Hexagonal SrGa2As2 from first principles

This crystal was derived from SrAl2P2 (P63/mmc; itself a constructed crystal) by replacing Al by Ga, then replacing P by As.

Method
We optimised the atoms and lattice with plane-wave r2SCAN in VASP, keeping the symmetry. We then ran G0W0@HSE06 (VASP) on the result. For comparison we relaxed it with PBEsol (VASP) and the machine-learned potential PET-OMat-S.

Computing times, on virtual CPUs of a shared Intel Xeon server
Method | k-points | One run
r2SCAN (VASP) | 9×9×2 | not given
PBEsol (VASP) | 9×9×2 | not given
r2SCAN+D3(BJ) (GPAW) | 9×9×2 | 6.2 min on 2 CPUs
HSE06 (VASP) | 5×5×1 | not given
G0W0@HSE06 (VASP) | 6×6×1 | not given
evGW0@r2SCAN (VASP) | 4×4×1 | not given
PET-OMat-S | n/a | under 1 s on 1 CPU
One run is the wall time to compute the 10-atom cell from scratch, at fixed geometry with those k-points, plus any analysis of its bands, orbitals and charges, which differs between methods.

The G0W0@HSE06 gap is rough, as its basis and k-mesh aren't fully converged.

Structure
The crystal is hexagonal, P63/mmc (No. 194), with a = 4.049 Å, c = 17.217 Å. Its sites are Ga 4f (1/3, 2/3, 0.1789); As 4f (2/3, 1/3, 0.1212); Sr 2a (0, 0, 0).

Properties
Band gap (eV): r2SCAN gives 0.13, G0W0@HSE06 gives 0.64, PBEsol gives 0.00
Formation energy (eV/atom): r2SCAN gives −0.779, PBEsol gives −0.630, PET-OMat-S gives −0.628
Volume per atom (Å³): r2SCAN gives 24.44, PBEsol gives 24.03, PET-OMat-S gives 25.24
Bulk modulus (GPa): r2SCAN gives 58, PBEsol gives 57, PET-OMat-S gives 49
Shear modulus (GPa): r2SCAN gives 40, PBEsol gives 39, PET-OMat-S gives 36
Debye temperature from elasticity (K): r2SCAN gives 318, PBEsol gives 313, PET-OMat-S gives 301

The r2SCAN gap is so narrow that the bands may be crossed or inverted. The self-consistent evGW0@r2SCAN in the program VASP gives a band gap of 0.50 eV. MN12-L in the program VASP has no result, as it failed a test of convergence.

Stability
At 0 K, PBEsol finds no imaginary vibration at the zone centre.